Relaxed crystal structures

Ca2Cu3O4Br2 (I4/mmm), relaxed in r2SCAN+rVV10:
{"group": "I4/mmm", "cell": {"a": 5.4, "c": 12.427}, "sites": [["Ca", "4e", 0, 0, 0.373], ["Cu", "2a", 0, 0, 0], ["Cu", "4c", 0, 0.5, 0], ["O", "8h", 0.2554, 0.2554, 0], ["Br", "4d", 0, 0.5, 0.25]]}

Cu2(AsO4)Br (P21/m), relaxed in r2SCAN+rVV10:
{"group": "P2_1/m", "cell": {"a": 5.422, "b": 6.688, "c": 6.354, "beta": 94.72}, "sites": [["Cu", "2a", 0, 0, 0], ["Cu", "2e", 0.6108, 0.25, 0.759], ["As", "2e", 0.462, 0.25, 0.239], ["O", "2e", 0.6806, 0.25, 0.0606], ["O", "2e", 0.6322, 0.25, 0.4674], ["O", "4f", 0.2716, 0.0461, 0.2099], ["Br", "2e", 0.1443, 0.25, 0.7445]]}

Sr2Cu3O4Br2 (I4/mmm), relaxed in r2SCAN+rVV10:
{"group": "I4/mmm", "cell": {"a": 5.453, "c": 13.281}, "sites": [["Sr", "4e", 0, 0, 0.3693], ["Cu", "2a", 0, 0, 0], ["Cu", "4c", 0, 0.5, 0], ["O", "8h", 0.251, 0.251, 0], ["Br", "4d", 0, 0.5, 0.25]]}

LaCuO2Br (Cmcm), relaxed in r2SCAN+rVV10:
{"group": "Cmcm", "cell": {"a": 5.516, "b": 12.38, "c": 5.517}, "sites": [["La", "4c", 0, 0.1053, 0.25], ["Cu", "4c", 0, 0.4845, 0.25], ["O", "8e", 0.2572, 0, 0], ["Br", "4c", 0, 0.7523, 0.25]]}

SrCuO2Br (Cmcm), relaxed in r2SCAN+rVV10:
{"group": "Cmcm", "cell": {"a": 5.521, "b": 12.822, "c": 5.314}, "sites": [["Sr", "4c", 0, 0.121, 0.25], ["Cu", "4c", 0, 0.4921, 0.25], ["O", "8e", 0.2764, 0, 0], ["Br", "4c", 0, 0.7492, 0.25]]}

CaCuO2Br (Cmcm), relaxed in r2SCAN+rVV10:
{"group": "Cmcm", "cell": {"a": 5.317, "b": 12.087, "c": 5.249}, "sites": [["Ca", "4c", 0, 0.1173, 0.25], ["Cu", "4c", 0, 0.4884, 0.25], ["O", "8e", 0.2662, 0, 0], ["Br", "4c", 0, 0.7536, 0.25]]}

CuCdO2Br (Cmcm), relaxed in r2SCAN+rVV10:
{"group": "Cmcm", "cell": {"a": 5.273, "b": 11.691, "c": 5.189}, "sites": [["Cd", "4c", 0, 0.12, 0.25], ["Cu", "4c", 0, 0.483, 0.25], ["O", "8e", 0.2633, 0, 0], ["Br", "4c", 0, 0.7582, 0.25]]}
